Relaxed structures from a DFT study of interstitial H in amorphous Ga-Zn oxide (Ga:Zn = 1:2)

They can include metastable forms and reference structures, such as a clean host or a free molecule. Learned potentials proposed many of the starting structures, and made any amorphous part.

A periodic cell (Ga24HO84Zn48, charge +1), relaxed in r2SCAN:
157
Lattice="12.6194 0 0 0 12.6194 0 0 0 12.6194" pbc="T T T"
O 3.031 0.046 0.044
Ga 9.958 0.5 0.15
O 8.429 12.121 0.16
O 3.086 3.219 0.273
Zn 3.464 7.471 0.348
Zn 11.884 10.282 0.282
Ga 2.47 10.854 0.336
Zn 1.891 1.683 0.403
O 1.684 8.473 0.352
O 6.71 9.439 0.425
Zn 4.716 0.523 0.944
Zn 7.631 7.713 0.931
Zn 8.405 10.386 0.96
O 11.86 3.612 1.091
O 9.44 8.584 1.052
O 2.283 5.979 1.172
Ga 5.128 9.723 1.337
Ga 6.111 3.546 1.506
O 11.745 7.024 1.464
Ga 1.026 7.243 1.59
Ga 3.168 4.465 1.668
O 10.141 1.259 1.767
O 0.75 1.257 1.907
O 4.962 4.962 1.908
O 5.425 1.92 2.003
Ga 11.722 2.055 2.111
Zn 11.376 5.163 2.073
O 4.425 8.166 2.061
O 11.897 9.776 2.078
O 2.128 10.9 2.149
O 5.148 11.412 2.126
Ga 10.719 8.443 2.43
H 8.827 0.78 2.616
O 7.556 3.759 2.618
O 7.357 6.997 2.721
O 8.137 10.46 2.897
Zn 6.765 11.909 3.019
Zn 1.588 12.607 3.033
Zn 5.393 6.504 3.053
Zn 0.901 9.773 3.108
O 2.832 3.584 3.234
O 8.127 0.585 3.31
O 9.846 5.374 3.312
Ga 8.029 5.368 3.405
O 1.437 7.729 3.388
Zn 4.291 2.306 3.525
O 0.008 5.208 3.746
Zn 8.124 8.633 3.738
O 3.365 0.646 3.754
Zn 3.437 8.292 3.822
Zn 4.018 11.46 3.825
O 11.747 2.616 3.903
Zn 1.036 3.521 3.91
Zn 7.663 2.349 3.977
O 10.047 8.495 4.105
Zn 9.23 11.464 4.14
O 10.802 12.448 4.225
Zn 10.857 4.369 4.555
Ga 0.739 6.565 4.78
O 4.473 6.959 4.8
O 6.587 8.848 4.82
O 3.325 9.967 4.767
O 6.876 5.412 4.863
O 0.302 9.795 4.927
Ga 10.653 1.479 4.976
O 5.868 2.25 4.951
O 5.821 11.845 4.955
O 1.328 12.124 4.986
O 9.163 2.511 5.237
Zn 2.317 1.078 5.426
Zn 12.118 11.769 5.44
Zn 11.284 8.956 5.572
O 1.577 2.825 5.675
Zn 6.282 7.134 5.676
Ga 1.852 10.216 5.839
Ga 6.67 10.37 5.774
O 2.012 5.821 5.854
O 8.438 10.91 5.863
Ga 5.503 0.754 5.996
Zn 6.185 3.955 5.97
O 12.179 7.286 6.072
Zn 2.839 4.177 6.211
O 11.123 4.162 6.426
O 11.658 1.144 6.53
Zn 3.434 7.006 6.514
O 3.778 0.861 6.72
O 11.115 10.622 6.739
Zn 12.577 2.869 6.787
Zn 9.319 3.452 6.986
O 2.186 8.545 6.995
O 4.486 3.773 7.09
Zn 11.279 5.94 7.158
O 7.521 4.098 7.382
O 7.21 7.229 7.402
Ga 9.393 10.72 7.436
O 6.199 10.024 7.504
O 1.664 11.014 7.54
O 6.216 0.65 7.709
Ga 0.749 7.856 8.037
Zn 2.895 12.353 8.056
Ga 7.835 5.701 8.203
O 4.159 6.53 8.212
Zn 10.9 0.735 8.28
Zn 4.179 2.212 8.271
O 9.703 5.689 8.342
Zn 12.44 10.863 8.273
Zn 7.975 0.911 8.362
O 9.612 2.247 8.521
O 0.786 3.174 8.484
O 0.092 6.197 8.499
Ga 7.201 8.773 8.456
O 9.005 9.262 8.531
O 9.347 12.214 8.455
Zn 5.751 11.544 8.636
Zn 5.047 4.904 8.656
O 12.097 9.021 8.654
Zn 2.875 9.654 8.664
O 3.914 11.143 9.322
O 12.446 12.565 9.33
O 2.975 1.127 9.426
Ga 0.678 4.738 9.432
Zn 1.136 1.68 9.553
O 6.669 5.527 9.701
O 1.919 8.286 9.653
Zn 10.515 8.619 9.7
Zn 3.133 6.777 9.825
O 4.773 3.278 9.934
O 6.242 8.485 9.993
Ga 10.342 5.436 10.077
O 2.271 5.062 10.192
O 6.729 11.17 10.203
O 7.541 1.655 10.279
Ga 9.192 2.517 10.286
O 11.857 4.51 10.575
O 9.147 4.241 10.814
Ga 6.001 6.906 10.828
O 9.964 7.054 10.764
Zn 3.789 12.547 10.805
Ga 5.958 2.366 11.015
Zn 3.347 3.936 11.188
Zn 0.897 8.892 11.158
Zn 5.75 9.921 11.223
Ga 0.032 12.433 11.194
Zn 7.269 12.508 11.348
O 10.344 1.742 11.443
O 4.279 6.734 11.406
O 11.615 9.047 11.45
O 0.622 1.591 11.463
Zn 7.598 4.88 11.594
O 5.41 0.733 11.671
O 1.114 10.939 11.662
Zn 11.79 3.052 11.869
O 7.085 6.531 12.247
O 6.52 3.485 12.339
O 11.311 11.978 12.314
Zn 10.688 7.636 12.397
O 4.076 9.993 12.419

A periodic cell (Ga24HO84Zn48, charge +1), relaxed in HSE06:
157
Lattice="12.6194 0 0 0 12.6194 0 0 0 12.6194" pbc="T T T"
O 3.033 0.076 0.038
Ga 9.951 0.499 0.146
O 8.431 12.116 0.141
O 3.075 3.233 0.282
Zn 11.893 10.3 0.28
Ga 2.484 10.9 0.34
Zn 1.875 1.7 0.403
Zn 3.463 7.438 0.371
O 1.687 8.432 0.357
O 6.697 9.433 0.435
Zn 4.73 0.521 0.934
Zn 7.624 7.708 0.931
O 9.437 8.585 1.047
Zn 8.393 10.386 0.955
O 11.824 3.605 1.088
O 2.284 5.96 1.199
Ga 5.112 9.724 1.334
Ga 6.114 3.546 1.507
O 11.741 7.018 1.463
Ga 1.02 7.22 1.592
Ga 3.177 4.454 1.688
O 10.141 1.24 1.765
O 0.753 1.293 1.93
O 4.968 4.956 1.917
O 5.42 1.928 1.993
Ga 11.707 2.055 2.112
Zn 11.361 5.161 2.073
O 4.427 8.168 2.061
O 11.9 9.766 2.066
O 2.111 10.916 2.14
O 5.143 11.408 2.128
Ga 10.719 8.444 2.415
H 8.823 0.77 2.605
O 7.558 3.757 2.614
O 7.362 6.989 2.717
O 8.136 10.465 2.891
Zn 6.759 11.892 3.035
Zn 1.588 12.616 3.036
Zn 5.403 6.483 3.087
Zn 0.901 9.762 3.097
O 8.121 0.581 3.291
O 2.852 3.585 3.258
O 9.841 5.359 3.323
Ga 8.031 5.364 3.4
O 1.427 7.723 3.379
Zn 4.302 2.289 3.527
O 0.019 5.19 3.725
Zn 8.127 8.636 3.726
O 3.365 0.641 3.768
Zn 3.437 8.281 3.818
Zn 4.017 11.456 3.833
O 11.735 2.612 3.901
Zn 1.039 3.5 3.899
Zn 7.676 2.34 3.971
O 10.047 8.503 4.082
Zn 9.22 11.474 4.143
O 10.792 12.453 4.237
Zn 10.88 4.371 4.555
O 6.853 5.411 4.838
Ga 0.729 6.553 4.762
O 4.48 6.975 4.818
O 6.613 8.848 4.833
O 3.301 9.96 4.757
O 0.301 9.799 4.921
Ga 10.66 1.481 4.987
O 5.88 2.238 4.958
O 5.818 11.833 4.963
O 1.322 12.126 4.988
O 9.16 2.489 5.246
Zn 2.322 1.069 5.435
Zn 12.112 11.754 5.422
Zn 11.29 8.939 5.556
O 1.574 2.818 5.673
Zn 6.298 7.137 5.68
O 2.02 5.829 5.819
Ga 1.842 10.213 5.836
Ga 6.68 10.367 5.782
O 8.44 10.915 5.869
Ga 5.513 0.747 6.001
Zn 6.187 3.95 5.965
O 12.134 7.248 6.003
Zn 2.838 4.182 6.165
O 11.122 4.165 6.428
O 11.658 1.156 6.539
Zn 3.415 7.01 6.524
O 3.791 0.869 6.726
O 11.119 10.612 6.738
Zn 12.581 2.879 6.794
Zn 9.324 3.445 6.982
O 2.169 8.546 7.012
O 4.475 3.785 7.081
Zn 11.283 5.947 7.157
O 7.529 4.112 7.363
O 7.217 7.222 7.411
Ga 9.401 10.717 7.434
O 6.205 10.005 7.503
O 1.675 11.016 7.532
O 6.247 0.604 7.688
Ga 0.777 7.872 8.106
Zn 2.912 12.353 8.053
Ga 7.844 5.697 8.204
O 4.141 6.53 8.224
Zn 10.896 0.732 8.277
Zn 4.126 2.245 8.268
O 9.705 5.691 8.348
Zn 12.45 10.863 8.262
Zn 7.987 0.905 8.357
O 9.602 2.242 8.525
O 0.787 3.185 8.496
O 0.119 6.202 8.477
Ga 7.21 8.765 8.456
O 9.005 9.266 8.529
O 9.356 12.204 8.453
Zn 5.045 4.91 8.647
Zn 5.765 11.522 8.638
O 12.103 9.024 8.661
Zn 2.881 9.666 8.661
O 3.918 11.156 9.316
O 12.446 12.563 9.336
O 2.957 1.133 9.417
Ga 0.676 4.748 9.436
Zn 1.117 1.68 9.556
O 6.67 5.522 9.692
O 1.935 8.305 9.677
Zn 10.517 8.631 9.706
Zn 3.137 6.777 9.848
O 4.758 3.285 9.942
O 6.253 8.476 9.991
Ga 10.335 5.438 10.079
O 2.245 5.082 10.229
O 6.728 11.168 10.215
O 7.532 1.669 10.273
Ga 9.183 2.519 10.283
O 11.851 4.518 10.565
O 9.146 4.24 10.809
Ga 6.012 6.898 10.821
O 9.987 7.056 10.76
Zn 3.791 12.569 10.795
Ga 5.952 2.376 11.009
Zn 3.35 3.965 11.205
Zn 0.912 8.895 11.196
Zn 5.777 9.904 11.235
Ga 0.026 12.436 11.195
Zn 7.27 12.522 11.335
O 10.322 1.75 11.448
O 4.298 6.734 11.415
O 0.606 1.591 11.465
O 11.625 9.055 11.456
Zn 7.599 4.871 11.6
O 5.412 0.744 11.662
O 1.112 10.954 11.688
Zn 11.77 3.062 11.864
O 7.118 6.54 12.22
O 6.51 3.488 12.338
O 11.304 11.986 12.305
Zn 10.691 7.651 12.394
O 4.073 10.026 12.425

A periodic cell (Ga24O84Zn48), relaxed in r2SCAN:
156
Lattice="12.6194 0 0 0 12.6194 0 0 0 12.6194" pbc="T T T"
O 3.106 0 0.066
O 8.451 12.169 0.23
Ga 9.944 0.584 0.312
Zn 2.01 1.67 0.304
O 3.137 3.244 0.252
Zn 11.871 10.328 0.31
Zn 3.493 7.499 0.38
O 1.698 8.501 0.393
O 6.738 9.43 0.447
Ga 2.504 10.824 0.393
Zn 7.655 7.7 0.912
Zn 4.794 0.502 0.994
O 11.949 3.724 1.046
Zn 8.402 10.414 1
O 2.26 5.99 1.096
O 9.452 8.592 1.072
Ga 6.025 3.622 1.434
Ga 5.169 9.728 1.389
O 11.743 7.067 1.517
Ga 3.123 4.493 1.649
Ga 1.038 7.244 1.617
O 0.847 1.162 1.754
O 10.315 1.415 1.91
O 4.908 5.037 1.869
O 5.373 2.003 2.018
Ga 11.999 2.186 2.072
O 4.454 8.177 2.113
O 11.898 9.824 2.106
Zn 11.407 5.19 2.194
O 2.2 10.878 2.21
O 5.227 11.418 2.173
O 7.505 3.828 2.5
Ga 10.728 8.49 2.454
O 7.367 6.975 2.704
O 8.128 10.392 2.923
Zn 1.588 12.601 3.033
Zn 5.377 6.471 3.124
Zn 0.912 9.778 3.122
O 2.797 3.615 3.204
Zn 6.857 11.858 3.183
O 7.976 0.692 3.319
Ga 8.032 5.345 3.404
O 9.849 5.342 3.408
O 1.502 7.727 3.38
Zn 4.188 2.312 3.53
Ga 9.72 1.13 3.71
O 0.074 5.284 3.706
Zn 8.027 8.559 3.703
O 3.343 0.623 3.802
Zn 7.32 2.395 3.815
O 11.938 2.578 3.848
Zn 4.039 11.447 3.829
Zn 3.438 8.338 3.871
Zn 1.034 3.603 3.974
O 10.022 8.735 4.131
O 10.656 12.286 4.208
Zn 9.503 10.81 4.27
Zn 10.677 3.947 4.483
O 9.17 2.56 4.843
O 6.764 5.393 4.789
Ga 0.727 6.614 4.786
O 4.431 6.966 4.847
O 3.325 10.004 4.841
O 6.548 8.819 4.851
O 0.369 9.633 4.922
O 5.727 2.263 4.999
O 5.785 11.8 5.033
O 1.215 12.117 4.957
Zn 2.264 1.038 5.466
Zn 11.975 12.274 5.574
O 1.621 2.823 5.675
Zn 6.227 7.107 5.716
Zn 11.363 9.007 5.693
Ga 1.784 10.324 5.81
Ga 6.648 10.329 5.833
O 1.966 5.85 5.905
O 8.437 10.773 5.936
Ga 5.46 0.732 6.038
Zn 6.132 3.958 5.988
O 12.108 7.255 6.054
Zn 2.772 4.205 6.296
O 11.089 4.039 6.399
Zn 3.389 7.032 6.56
Zn 12.566 2.795 6.737
O 11.114 10.698 6.726
O 3.743 0.876 6.773
Zn 9.323 3.207 6.8
O 12.083 0.971 6.952
O 4.451 3.817 7.137
Zn 11.276 5.833 7.066
O 2.158 8.538 7.059
O 7.606 4.033 7.26
O 7.207 7.146 7.396
Ga 9.413 10.667 7.497
O 1.659 11.032 7.544
O 6.179 9.938 7.555
O 6.253 0.526 7.693
Ga 0.722 7.844 8.077
Zn 2.897 12.343 8.104
Ga 7.886 5.606 8.161
Zn 10.883 0.646 8.348
Zn 3.966 2.292 8.301
O 9.728 5.745 8.313
O 4.155 6.582 8.26
Zn 12.44 10.902 8.271
Zn 7.966 0.823 8.403
O 0.987 3.184 8.402
O 9.576 2.165 8.492
O 0.054 6.173 8.483
Ga 7.219 8.685 8.457
O 12.063 9.036 8.618
O 9.012 9.193 8.565
Zn 2.848 9.642 8.638
O 9.342 12.129 8.567
Zn 5.02 4.941 8.68
Zn 5.751 11.474 8.672
Zn 1.013 1.594 9.44
Ga 0.721 4.71 9.368
O 3.905 11.11 9.35
O 2.92 1.106 9.479
O 12.439 12.487 9.496
O 6.691 5.484 9.663
O 1.875 8.312 9.707
Zn 10.537 8.587 9.72
O 4.731 3.291 9.931
Zn 3.125 6.84 9.873
Ga 10.399 5.423 10.01
O 6.301 8.451 10.027
O 2.243 5.137 10.224
O 7.536 1.651 10.284
Ga 9.203 2.491 10.269
O 6.707 11.187 10.276
O 11.864 4.4 10.447
O 9.153 4.24 10.697
Ga 6.028 6.856 10.821
O 10.071 7.007 10.796
Zn 3.819 12.534 10.82
Ga 5.937 2.374 10.984
Zn 3.337 4.007 11.186
Zn 0.889 8.924 11.221
Zn 5.776 9.878 11.258
Ga 0.047 12.471 11.334
O 0.637 1.638 11.444
O 4.31 6.734 11.429
Zn 7.286 12.53 11.401
O 11.597 9.095 11.477
O 10.273 1.815 11.577
Zn 7.66 4.854 11.576
O 5.426 0.757 11.699
O 1.088 10.951 11.798
Zn 11.827 3.073 11.855
O 7.14 6.504 12.226
O 6.489 3.52 12.288
Zn 10.725 7.642 12.432
O 4.103 9.947 12.468
O 11.333 12.092 12.503

A periodic cell (Ga24O84Zn48), relaxed in HSE06:
156
Lattice="12.6194 0 0 0 12.6194 0 0 0 12.6194" pbc="T T T"
O 3.11 0.032 0.062
O 8.461 12.162 0.214
Ga 9.942 0.585 0.304
Zn 1.993 1.685 0.306
O 3.128 3.252 0.254
Zn 11.871 10.347 0.316
Zn 3.481 7.476 0.406
O 1.688 8.457 0.422
Ga 2.517 10.873 0.404
O 6.723 9.425 0.455
Zn 7.649 7.698 0.914
Zn 4.809 0.503 0.988
O 11.907 3.713 1.03
Zn 8.39 10.412 0.997
O 2.265 5.969 1.116
O 9.447 8.592 1.067
Ga 6.026 3.627 1.435
Ga 5.154 9.73 1.387
O 11.731 7.068 1.52
Ga 1.028 7.199 1.641
Ga 3.133 4.48 1.663
O 0.842 1.186 1.765
O 10.314 1.396 1.908
O 4.912 5.034 1.877
O 5.372 2.012 2.009
Ga 11.981 2.191 2.065
O 4.456 8.184 2.12
O 11.886 9.829 2.105
Zn 11.394 5.182 2.193
O 2.185 10.894 2.208
O 5.222 11.415 2.174
Ga 10.724 8.493 2.442
O 7.501 3.832 2.499
O 7.373 6.969 2.704
O 8.122 10.392 2.918
Zn 1.587 12.612 3.031
Zn 5.378 6.467 3.141
Zn 0.905 9.758 3.106
O 2.822 3.605 3.215
Zn 6.853 11.844 3.197
O 7.96 0.692 3.276
Ga 8.032 5.343 3.403
O 9.844 5.309 3.414
O 1.503 7.742 3.377
Zn 4.203 2.297 3.53
O 0.158 5.301 3.594
Ga 9.694 1.107 3.693
Zn 8.029 8.559 3.697
O 3.342 0.62 3.813
Zn 7.32 2.388 3.803
O 11.94 2.602 3.831
Zn 4.043 11.449 3.833
Zn 3.437 8.337 3.882
Zn 1.042 3.605 3.96
O 10.016 8.744 4.11
O 10.635 12.283 4.21
Zn 9.507 10.789 4.268
Zn 10.643 3.906 4.491
O 9.159 2.524 4.844
O 6.766 5.391 4.785
Ga 0.718 6.6 4.753
O 3.312 10.014 4.842
O 4.439 6.979 4.866
O 6.57 8.817 4.864
O 0.377 9.645 4.92
O 5.741 2.25 5.006
O 5.793 11.792 5.042
O 1.202 12.141 4.959
Zn 2.272 1.051 5.468
Zn 11.955 12.284 5.572
O 1.612 2.828 5.674
Zn 6.241 7.108 5.719
Zn 11.385 8.984 5.685
Ga 6.661 10.325 5.84
Ga 1.771 10.379 5.783
O 1.966 5.854 5.867
O 12.009 7.187 5.907
O 8.441 10.774 5.94
Ga 5.468 0.724 6.041
Zn 6.136 3.952 5.987
Zn 2.773 4.213 6.265
O 11.08 4.033 6.396
Zn 3.364 7.03 6.572
Zn 12.561 2.79 6.742
O 11.118 10.679 6.727
O 3.753 0.874 6.77
Zn 9.325 3.204 6.81
O 12.063 0.969 6.956
Zn 11.272 5.842 7.049
O 4.446 3.819 7.129
O 2.153 8.52 7.111
O 7.609 4.04 7.257
O 7.213 7.141 7.407
Ga 9.42 10.661 7.492
O 1.674 11.034 7.53
O 6.193 9.928 7.556
O 6.262 0.508 7.688
Zn 2.914 12.341 8.102
Ga 7.891 5.604 8.162
Ga 0.776 7.864 8.2
Zn 3.966 2.296 8.296
O 9.729 5.739 8.316
O 4.138 6.566 8.272
Zn 12.455 10.901 8.255
Zn 10.879 0.642 8.363
Zn 7.969 0.815 8.408
O 0.966 3.191 8.416
O 0.083 6.185 8.445
O 9.565 2.157 8.499
Ga 7.23 8.68 8.459
O 12.077 9.038 8.633
O 9.015 9.197 8.567
Zn 2.87 9.646 8.63
O 9.342 12.119 8.559
Zn 5.021 4.936 8.675
Zn 5.765 11.457 8.676
O 3.912 11.119 9.345
Zn 1.017 1.6 9.45
Ga 0.714 4.724 9.362
O 2.918 1.109 9.471
O 12.444 12.483 9.496
O 6.691 5.482 9.658
Zn 10.541 8.605 9.731
O 1.904 8.332 9.762
O 4.725 3.29 9.938
Zn 3.139 6.83 9.898
Ga 10.388 5.428 10.012
O 6.306 8.445 10.023
O 2.22 5.146 10.244
O 7.528 1.663 10.284
Ga 9.192 2.495 10.268
O 6.702 11.188 10.29
O 11.86 4.421 10.439
O 9.153 4.24 10.698
Ga 6.038 6.853 10.818
O 10.097 7.012 10.792
Zn 3.824 12.549 10.815
Ga 5.934 2.381 10.988
Zn 3.329 4.013 11.187
Zn 0.906 8.929 11.282
Zn 5.796 9.864 11.267
Ga 0.046 12.471 11.328
O 0.627 1.636 11.442
O 4.329 6.746 11.445
Zn 7.289 12.54 11.395
O 11.606 9.105 11.489
O 10.257 1.818 11.573
Zn 7.66 4.848 11.584
O 5.431 0.765 11.695
Zn 11.81 3.081 11.839
O 1.093 10.966 11.824
O 7.173 6.516 12.202
O 6.483 3.525 12.29
Zn 10.729 7.654 12.432
O 4.096 9.98 12.477
O 11.33 12.102 12.489

A periodic cell (Ga24HO84Zn48, charge +1), relaxed in r2SCAN:
157
Lattice="12.6194 0 0 0 12.6194 0 0 0 12.6194" pbc="T T T"
O 3.022 0.056 0.036
O 8.472 12.105 0.132
Ga 9.989 0.511 0.157
Zn 11.88 10.325 0.247
O 3.115 3.176 0.268
Zn 3.458 7.485 0.317
O 1.677 8.476 0.33
Ga 2.463 10.867 0.329
Zn 1.871 1.692 0.421
O 6.709 9.436 0.381
Zn 4.706 0.517 0.945
Zn 7.616 7.706 0.916
Zn 8.413 10.372 0.925
O 9.437 8.565 1.031
O 11.859 3.621 1.099
O 2.329 6.003 1.206
Ga 5.141 9.727 1.312
Ga 6.155 3.516 1.532
O 11.755 7.03 1.456
Ga 3.228 4.465 1.605
Ga 1.037 7.247 1.579
O 0.691 1.183 1.847
O 10.175 1.248 1.775
O 5.028 4.977 1.82
O 5.467 1.887 2.004
O 4.443 8.166 2.035
O 11.876 9.81 2.044
Zn 11.382 5.167 2.088
O 2.132 10.914 2.143
O 5.156 11.409 2.111
Ga 11.742 2.089 2.181
Ga 10.724 8.457 2.402
H 8.887 0.794 2.589
O 7.588 3.733 2.656
O 7.372 6.973 2.7
O 8.138 10.449 2.861
Zn 1.58 0.019 3.037
Zn 5.396 6.479 3.03
Zn 6.787 11.932 2.964
Zn 0.871 9.818 3.084
O 2.956 3.605 3.18
O 8.17 0.575 3.27
Ga 8.048 5.355 3.425
O 9.864 5.375 3.362
O 1.43 7.787 3.369
Zn 4.335 2.306 3.532
O 3.362 0.661 3.722
O 0.016 5.296 3.742
Zn 8.134 8.626 3.702
Zn 3.45 8.331 3.778
Zn 4.021 11.482 3.805
Zn 7.684 2.309 4.004
O 11.622 2.607 3.954
O 10.062 8.508 4.083
Zn 9.244 11.45 4.095
Zn 1.51 4.107 4.267
O 10.807 12.423 4.263
Zn 10.975 4.378 4.555
O 6.83 5.407 4.84
Ga 0.675 6.706 4.78
O 4.444 6.971 4.774
O 6.584 8.842 4.77
O 3.35 9.982 4.759
O 5.874 2.227 4.935
O 0.313 9.802 4.919
O 5.861 11.849 4.914
Ga 10.602 1.456 5.007
O 1.353 12.15 5.009
Zn 2.332 1.155 5.396
O 9.049 2.335 5.395
Zn 12.146 11.818 5.477
Zn 6.264 7.141 5.625
Zn 11.261 9.021 5.559
O 1.929 5.672 5.669
Ga 6.686 10.364 5.721
O 1.674 2.896 5.782
Ga 1.87 10.235 5.811
O 8.466 10.856 5.823
Ga 5.497 0.731 5.962
Zn 6.143 3.936 5.959
O 12.153 7.35 6.114
Zn 3.328 6.892 6.388
O 11.123 4.163 6.456
O 11.673 1.155 6.552
O 3.778 0.739 6.666
Zn 12.6 2.866 6.747
O 11.128 10.644 6.758
Zn 9.308 3.456 6.989
Zn 2.648 4.23 6.961
O 2.204 8.472 6.956
O 4.548 3.617 7.15
Zn 11.263 5.954 7.159
O 7.511 4.12 7.355
O 7.1 7.252 7.395
Ga 9.389 10.729 7.419
O 6.204 10.067 7.458
O 1.683 10.945 7.545
O 6.16 0.716 7.733
Ga 0.751 7.869 8.031
Zn 2.888 12.316 8.037
O 3.556 5.937 8.1
Ga 7.787 5.727 8.158
Zn 10.884 0.743 8.284
Zn 7.963 0.957 8.331
Zn 4.393 2.028 8.273
O 9.652 5.763 8.303
Zn 12.452 10.883 8.28
O 1.058 3.325 8.385
Ga 7.184 8.818 8.432
O 9.313 12.233 8.416
O 9.606 2.258 8.536
O 0.095 6.204 8.492
O 8.997 9.259 8.514
Zn 5.75 11.554 8.624
Zn 5.051 4.782 8.659
O 12.123 9.041 8.682
Zn 2.893 9.627 8.664
O 3.93 11.116 9.327
O 12.483 12.614 9.287
O 3.016 1.094 9.394
Zn 1.217 1.771 9.5
Ga 0.636 4.764 9.479
O 6.566 5.561 9.633
O 1.94 8.26 9.639
Zn 10.521 8.622 9.69
Zn 3.006 6.638 9.849
O 6.114 8.505 9.897
O 4.769 3.215 10.004
Ga 10.269 5.424 10.03
O 6.761 11.132 10.162
O 7.535 1.631 10.274
Ga 9.173 2.525 10.297
O 11.732 4.371 10.429
O 2.047 5.078 10.544
O 9.025 4.27 10.726
Ga 5.958 6.944 10.784
O 10.008 7.045 10.751
Zn 3.781 12.53 10.807
Ga 5.969 2.312 11.073
Zn 3.309 3.851 11.146
Zn 0.898 8.905 11.131
Zn 5.7 9.94 11.179
Ga 0.078 12.477 11.15
O 4.241 6.758 11.344
Zn 7.314 12.463 11.313
O 0.657 1.643 11.394
O 11.617 9.059 11.443
O 10.322 1.788 11.469
Zn 7.514 4.889 11.59
O 1.133 10.956 11.621
O 5.434 0.661 11.681
Zn 11.793 3.055 11.888
O 7.096 6.592 12.155
O 11.334 12.011 12.237
O 6.58 3.433 12.369
Zn 10.711 7.635 12.388
O 4.069 9.998 12.406

A periodic cell (Ga24HO84Zn48, charge +1), relaxed in HSE06:
157
Lattice="12.6194 0 0 0 12.6194 0 0 0 12.6194" pbc="T T T"
O 3.026 0.08 0.03
O 8.479 12.095 0.116
Ga 9.985 0.509 0.154
Zn 11.897 10.338 0.238
O 3.1 3.188 0.273
Zn 3.456 7.455 0.331
O 1.68 8.44 0.333
Ga 2.474 10.906 0.331
Zn 1.856 1.701 0.416
O 6.697 9.432 0.394
Zn 4.72 0.514 0.939
Zn 7.612 7.7 0.913
Zn 8.406 10.369 0.924
O 9.435 8.562 1.029
O 11.832 3.616 1.098
O 2.326 5.987 1.224
Ga 5.124 9.729 1.31
Ga 6.157 3.52 1.532
O 11.755 7.026 1.458
Ga 3.232 4.457 1.617
Ga 1.033 7.23 1.583
O 10.173 1.237 1.77
O 5.029 4.974 1.826
O 0.689 1.203 1.857
O 5.46 1.899 1.995
O 4.44 8.17 2.033
O 11.878 9.799 2.027
Zn 11.372 5.166 2.09
O 2.117 10.926 2.133
O 5.155 11.405 2.115
Ga 11.729 2.088 2.179
Ga 10.725 8.457 2.39
H 8.883 0.785 2.583
O 7.586 3.736 2.653
O 7.376 6.969 2.697
O 8.141 10.45 2.859
Zn 1.581 0.027 3.034
Zn 6.786 11.912 2.981
Zn 5.403 6.46 3.058
Zn 0.869 9.807 3.07
O 2.973 3.611 3.194
O 8.163 0.572 3.254
Ga 8.047 5.354 3.42
O 9.857 5.365 3.367
O 1.421 7.78 3.368
Zn 4.341 2.295 3.531
O 3.359 0.661 3.733
O 0.021 5.286 3.739
Zn 8.141 8.626 3.695
Zn 3.452 8.326 3.776
Zn 4.023 11.486 3.812
O 11.609 2.604 3.948
Zn 7.689 2.301 3.995
O 10.069 8.509 4.068
Zn 9.236 11.457 4.101
Zn 1.519 4.102 4.27
O 10.797 12.429 4.266
Zn 10.981 4.373 4.552
O 3.331 9.984 4.746
O 6.811 5.408 4.818
Ga 0.673 6.695 4.774
O 4.449 6.986 4.79
O 6.61 8.84 4.785
O 5.882 2.216 4.941
O 0.309 9.814 4.908
O 5.862 11.84 4.927
Ga 10.604 1.459 5.009
O 1.347 12.154 5.009
Zn 2.332 1.154 5.405
O 9.049 2.327 5.39
Zn 12.137 11.811 5.46
Zn 6.278 7.142 5.63
Zn 11.271 9.009 5.551
O 1.936 5.674 5.66
Ga 6.695 10.36 5.73
O 1.667 2.896 5.789
Ga 1.858 10.253 5.797
O 8.465 10.864 5.83
Ga 5.501 0.726 5.968
Zn 6.142 3.931 5.957
O 12.142 7.333 6.088
Zn 3.318 6.9 6.396
O 11.114 4.171 6.453
O 11.664 1.165 6.554
O 3.785 0.736 6.665
Zn 12.592 2.876 6.751
O 11.127 10.641 6.755
Zn 9.308 3.445 6.984
Zn 2.651 4.233 6.952
O 2.193 8.474 6.962
O 4.547 3.616 7.154
Zn 11.263 5.958 7.163
O 7.518 4.135 7.336
O 7.111 7.247 7.402
Ga 9.393 10.728 7.417
O 6.214 10.053 7.46
O 1.685 10.949 7.532
O 6.159 0.701 7.733
Zn 2.898 12.313 8.035
O 3.567 5.944 8.105
Ga 0.76 7.873 8.051
Ga 7.795 5.724 8.161
Zn 10.876 0.739 8.279
Zn 7.96 0.951 8.339
Zn 4.393 2.026 8.272
O 9.653 5.769 8.315
Zn 12.458 10.876 8.269
O 1.04 3.325 8.396
Ga 7.195 8.809 8.432
O 9.31 12.229 8.41
O 9.596 2.255 8.54
O 0.11 6.203 8.48
O 8.998 9.266 8.512
Zn 2.886 9.631 8.647
Zn 5.751 11.532 8.628
Zn 5.046 4.778 8.664
O 12.121 9.037 8.671
O 3.924 11.12 9.316
O 12.478 12.608 9.289
O 3.01 1.096 9.389
Zn 1.211 1.764 9.499
Ga 0.634 4.769 9.48
O 6.57 5.557 9.626
O 1.942 8.269 9.642
Zn 10.526 8.627 9.694
Zn 3.005 6.645 9.851
O 6.143 8.497 9.904
O 4.765 3.215 10.014
Ga 10.269 5.429 10.036
O 6.753 11.138 10.173
O 7.532 1.643 10.276
Ga 9.169 2.528 10.296
O 11.735 4.39 10.436
O 2.047 5.082 10.534
O 9.033 4.27 10.727
Ga 5.967 6.933 10.778
O 10.025 7.046 10.753
Zn 3.787 12.542 10.8
Ga 5.969 2.321 11.076
Ga 0.07 12.479 11.147
Zn 3.308 3.865 11.157
Zn 0.916 8.901 11.156
Zn 5.732 9.921 11.194
O 4.252 6.768 11.34
Zn 7.313 12.475 11.309
O 0.646 1.641 11.391
O 11.63 9.062 11.441
O 10.306 1.792 11.474
Zn 7.529 4.885 11.601
O 1.129 10.968 11.645
O 5.437 0.673 11.678
Zn 11.778 3.062 11.885
O 7.108 6.591 12.143
O 11.328 12.017 12.23
O 6.577 3.44 12.37
Zn 10.718 7.65 12.386
O 4.068 10.032 12.41
